Relaxed structures: P-3m1 MgBr2(0001) on R-3m Sr2NI(0001)

2 cells of MgBr2(0001) on 2 of Sr2NI(0001), with [11-20] along [11-20]; the film is strained by +4.7% and +4.7% in the plane and −3.1% along its normal. The learned potential PET-MAD placed the film on the substrate, for up to three pairs of terminations. DFT then relaxed up to 6 Å on each side of the interface, with the rest of the substrate held and the rest of the film rigid, and the same atoms of each slab alone.

The interface (12 Br, 6 I, 6 Mg, 6 N and 12 Sr atoms), relaxed in r2SCAN+rVV10:
42
Lattice="-2.0014 3.4665 0 -6.0041 -3.4665 0 0 0 56" pbc="T T F"
I -2.035 1.138 7.381
Sr -0.059 -0.034 9.74
Sr -3.959 0.024 9.811
N -2.022 -1.164 11.123
N -5.987 -1.145 11.08
Sr -6.017 1.146 12.394
Sr -1.988 1.163 12.42
I -4.003 0 14.934
I 0 0 14.934
Sr -6.004 -1.155 17.475
Sr -2.001 -1.155 17.475
N -4.003 -2.311 18.79
N -2.001 1.156 18.79
Sr -4.003 0 20.104
Sr 0 0 20.104
I -6.004 -1.155 22.646
I -2.001 -1.155 22.646
Sr -3.993 -2.305 25.189
Sr -2.018 1.147 25.166
N -5.995 -3.46 26.466
N -4.024 -0.011 26.503
Sr -6.053 -1.183 27.77
Sr -1.956 -1.127 27.832
I -1.984 1.169 30.194
Br -5.019 -0.578 33.584
Br -1.016 -0.571 33.632
Mg -3.015 -1.731 35.04
Mg -1.023 1.736 35.047
Br -5.014 -2.879 36.478
Br -3.028 0.571 36.488
Br -5.029 -0.585 39.691
Br -1.027 -0.585 39.691
Mg -3.026 -1.739 41.123
Mg -1.025 1.728 41.123
Br -5.027 -2.895 42.556
Br -3.026 0.572 42.556
Br -5.035 -0.586 45.753
Br -1.033 -0.586 45.753
Mg -3.036 -1.74 47.186
Mg -1.034 1.727 47.186
Br -5.035 -2.897 48.626
Br -3.033 0.57 48.626

The strained slab of P-3m1 MgBr2(0001) alone (12 Br and 6 Mg atoms), relaxed in r2SCAN+rVV10:
18
Lattice="-2.0014 3.4665 0 -6.0041 -3.4665 0 0 0 28.8" pbc="T T F"
Br -5.038 -0.586 6.886
Br -1.035 -0.586 6.886
Mg -3.037 -1.74 8.327
Mg -1.036 1.726 8.327
Br -5.037 -2.897 9.76
Br -3.036 0.569 9.76
Br -5.034 -0.588 12.979
Br -1.031 -0.588 12.979
Mg -3.031 -1.743 14.412
Mg -1.03 1.724 14.412
Br -5.032 -2.899 15.845
Br -3.031 0.568 15.845
Br -5.04 -0.59 19.042
Br -1.037 -0.59 19.042
Mg -3.041 -1.743 20.475
Mg -1.039 1.723 20.475
Br -5.04 -2.9 21.914
Br -3.038 0.566 21.914
